Crystal record: La2HfZrGe2 (Immm)

La2HfZrGe2 was modelled from LaZrGe (I4/mmm; itself a constructed crystal) by replacing 50% of the Zr by Hf in an ordered pattern.

Method
We optimised the atoms and lattice with plane-wave r2SCAN, keeping the symmetry. For comparison we relaxed it with the hybrid HSE06, PBEsol and the machine-learned potential PET-OMat-S.

Computing times, on virtual CPUs of a shared AMD EPYC server
Method | k-points | One run
r2SCAN | 8×8×8 | 1.8 min on 1 CPU
PBEsol | 8×8×8 | 92 s on 1 CPU
r2SCAN+D3(BJ)-ATM+SOC | 8×8×8 | 3.4 min on 2 CPUs
HSE06 | 7×7×7 | 2.1 min on 8 CPUs
PET-OMat-S | n/a | under 1 s on 1 CPU
One run is the wall time to compute the 6-atom cell from scratch, at fixed geometry with those k-points, plus any analysis of its bands, orbitals and charges, which differs between methods.

HSE06 tends to make a metal's bands too wide and its moments too large, so a GGA is often nearer to measurement. The density of states is a broadened average over interpolated bands, and can be 20% or more from the value at the Fermi level itself.

Properties
Property | r2SCAN | HSE06 | PBEsol | PET-OMat-S
Formation energy (eV/atom) | −0.692 | −0.687 | −0.654 | −0.618
Volume per atom (Å³) | 25.32 | 25.45 | 24.21 | 25.44
Bulk modulus (GPa) | n/a | 69 | n/a | 61
Density of states at E_F (states/eV per atom) | 1.24 | 1.00 | 1.32 | n/a
Shear modulus (GPa) | n/a | 20 | n/a | 22
Debye temperature from elasticity (K) | n/a | 187 | n/a | 193
Highest phonon at Γ (cm⁻¹) | 189 | 182 | 200 | 182

It has no band gap in r2SCAN. It has none in HSE06 either.

Stability
At 0 K, r2SCAN finds no imaginary vibration at the zone centre, though PBEsol finds almost no stiffness against one strain.

Structure
The crystal is orthorhombic (Immm). Its primitive cell in fractional coordinates:
a, b, c = 4.249, 4.33, 8.798 Å; α, β, γ = 104.25°, 76.03°, 90°
Ge 0.6174 0.3826 0.7652
Ge 0.3826 0.6174 0.2348
Hf 0 0.5 0
Zr 0.5 0 0
La 0.8218 0.1782 0.3565
La 0.1782 0.8218 0.6435